Relaxed crystal structures

Ni3Zn2Si (P4/mmm), relaxed in r2SCAN:
{"group": "P4/mmm", "cell": {"a": 2.719, "c": 9.226}, "sites": [["Ni", "1a", 0, 0, 0], ["Ni", "2g", 0, 0, 0.3556], ["Si", "1d", 0.5, 0.5, 0.5], ["Zn", "2h", 0.5, 0.5, 0.1708]]}

Ni2CuZn2Si (P4/mmm), relaxed in r2SCAN:
{"group": "P4/mmm", "cell": {"a": 2.776, "c": 9.047}, "sites": [["Cu", "1a", 0, 0, 0], ["Ni", "2g", 0, 0, 0.3577], ["Si", "1d", 0.5, 0.5, 0.5], ["Zn", "2h", 0.5, 0.5, 0.1773]]}

Ni2CuZn2Si (P4/mmm), relaxed in PBEsol:
{"group": "P4/mmm", "cell": {"a": 2.772, "c": 9.02}, "sites": [["Cu", "1a", 0, 0, 0], ["Ni", "2g", 0, 0, 0.357], ["Si", "1d", 0.5, 0.5, 0.5], ["Zn", "2h", 0.5, 0.5, 0.1767]]}

Ni2ZnSi (P4/mmm), relaxed in r2SCAN:
{"group": "P4/mmm", "cell": {"a": 2.725, "c": 6.066}, "sites": [["Zn", "1a", 0, 0, 0], ["Si", "1b", 0, 0, 0.5], ["Ni", "2h", 0.5, 0.5, 0.2823]]}

Ni2AlSi (P4/mmm), relaxed in r2SCAN:
{"group": "P4/mmm", "cell": {"a": 2.799, "c": 5.757}, "sites": [["Al", "1a", 0, 0, 0], ["Si", "1b", 0, 0, 0.5], ["Ni", "2h", 0.5, 0.5, 0.2744]]}

Ni2GaSi (P4/mmm), relaxed in r2SCAN:
{"group": "P4/mmm", "cell": {"a": 2.784, "c": 5.886}, "sites": [["Ga", "1a", 0, 0, 0], ["Si", "1b", 0, 0, 0.5], ["Ni", "2h", 0.5, 0.5, 0.2788]]}
